Relaxed structures: Sc4CS3

In Sc4CS3, every Sc atom was replaced by Y or Lu. Each began in the structure of Sc4CS3, and the atoms and the lattice relaxed within its symmetry.

Sc4CS3 (I4/mmm), relaxed in N12 (VASP):
{"group": "I4/mmm", "cell": {"a": 5.002, "c": 10.087}, "sites": [["C", "2a", 0, 0, 0], ["S", "2b", 0, 0, 0.5], ["S", "4d", 0, 0.5, 0.25], ["Sc", "4c", 0, 0.5, 0], ["Sc", "4e", 0, 0, 0.2187]]}

Sc4CS3 (I4/mmm), relaxed in optB86b-vdW (VASP):
{"group": "I4/mmm", "cell": {"a": 5.07, "c": 10.204}, "sites": [["C", "2a", 0, 0, 0], ["S", "2b", 0, 0, 0.5], ["S", "4d", 0, 0.5, 0.25], ["Sc", "4c", 0, 0.5, 0], ["Sc", "4e", 0, 0, 0.2184]]}

Sc4CS3 (I4/mmm), relaxed in r2SCAN+SOC (our DFT code):
{"group": "I4/mmm", "cell": {"a": 5.091, "c": 10.257}, "sites": [["C", "2a", 0, 0, 0], ["S", "2b", 0, 0, 0.5], ["S", "4d", 0, 0.5, 0.25], ["Sc", "4c", 0, 0.5, 0], ["Sc", "4e", 0, 0, 0.2168]]}

Y4CS3 (I4/mmm), relaxed in N12 (VASP):
{"group": "I4/mmm", "cell": {"a": 5.352, "c": 10.743}, "sites": [["C", "2a", 0, 0, 0], ["S", "2b", 0, 0, 0.5], ["S", "4d", 0, 0.5, 0.25], ["Y", "4c", 0, 0.5, 0], ["Y", "4e", 0, 0, 0.2249]]}

Lu4CS3 (I4/mmm), relaxed in PBEsol (our DFT code):
{"group": "I4/mmm", "cell": {"a": 5.219, "c": 10.479}, "sites": [["C", "2a", 0, 0, 0], ["Lu", "4c", 0, 0.5, 0], ["Lu", "4e", 0, 0, 0.2233], ["S", "2b", 0, 0, 0.5], ["S", "4d", 0, 0.5, 0.25]]}

Lu4CS3 (I4/mmm), relaxed in N12 (VASP):
{"group": "I4/mmm", "cell": {"a": 5.224, "c": 10.517}, "sites": [["C", "2a", 0, 0, 0], ["Lu", "4c", 0, 0.5, 0], ["Lu", "4e", 0, 0, 0.2231], ["S", "2b", 0, 0, 0.5], ["S", "4d", 0, 0.5, 0.25]]}

Lu4CS3 (I4/mmm), relaxed in optB86b-vdW (VASP):
{"group": "I4/mmm", "cell": {"a": 5.258, "c": 10.564}, "sites": [["C", "2a", 0, 0, 0], ["Lu", "4c", 0, 0.5, 0], ["Lu", "4e", 0, 0, 0.2222], ["S", "2b", 0, 0, 0.5], ["S", "4d", 0, 0.5, 0.25]]}

Lu4CS3 (I4/mmm), relaxed in r2SCAN+SOC (our DFT code):
{"group": "I4/mmm", "cell": {"a": 5.268, "c": 10.59}, "sites": [["C", "2a", 0, 0, 0], ["Lu", "4c", 0, 0.5, 0], ["Lu", "4e", 0, 0, 0.2211], ["S", "2b", 0, 0, 0.5], ["S", "4d", 0, 0.5, 0.25]]}

Lu4CS3 (I4/mmm), relaxed in HSE06 (our DFT code):
{"group": "I4/mmm", "cell": {"a": 5.291, "c": 10.63}, "sites": [["C", "2a", 0, 0, 0], ["Lu", "4c", 0, 0.5, 0], ["Lu", "4e", 0, 0, 0.2215], ["S", "2b", 0, 0, 0.5], ["S", "4d", 0, 0.5, 0.25]]}

Lu4CS3 (I4/mmm), held on the lattice of Sc4CS3, relaxed in r2SCAN (our DFT code):
{"group": "I4/mmm", "cell": {"a": 5.091, "c": 10.26}, "sites": [["C", "2a", 0, 0, 0], ["Lu", "4c", 0, 0.5, 0], ["Lu", "4e", 0, 0, 0.2258], ["S", "2b", 0, 0, 0.5], ["S", "4d", 0, 0.5, 0.25]]}

Lu4CS3 (I4/mmm), held on the lattice of Sc4CS3, relaxed in PBEsol (our DFT code):
{"group": "I4/mmm", "cell": {"a": 5.034, "c": 10.125}, "sites": [["C", "2a", 0, 0, 0], ["Lu", "4c", 0, 0.5, 0], ["Lu", "4e", 0, 0, 0.2281], ["S", "2b", 0, 0, 0.5], ["S", "4d", 0, 0.5, 0.25]]}

Lu4CS3 (I4/mmm), held on the lattice of Sc4CS3, relaxed in N12 (VASP):
{"group": "I4/mmm", "cell": {"a": 5.002, "c": 10.087}, "sites": [["C", "2a", 0, 0, 0], ["Lu", "4c", 0, 0.5, 0], ["Lu", "4e", 0, 0, 0.2285], ["S", "2b", 0, 0, 0.5], ["S", "4d", 0, 0.5, 0.25]]}

Lu4CS3 (I4/mmm), held on the lattice of Sc4CS3, relaxed in r2SCAN+SOC (our DFT code):
{"group": "I4/mmm", "cell": {"a": 5.091, "c": 10.257}, "sites": [["C", "2a", 0, 0, 0], ["Lu", "4c", 0, 0.5, 0], ["Lu", "4e", 0, 0, 0.2257], ["S", "2b", 0, 0, 0.5], ["S", "4d", 0, 0.5, 0.25]]}

Lu4CS3 (I4/mmm), held on the lattice of Sc4CS3, relaxed in HSE06 (our DFT code):
{"group": "I4/mmm", "cell": {"a": 5.073, "c": 10.222}, "sites": [["C", "2a", 0, 0, 0], ["Lu", "4c", 0, 0.5, 0], ["Lu", "4e", 0, 0, 0.2269], ["S", "2b", 0, 0, 0.5], ["S", "4d", 0, 0.5, 0.25]]}
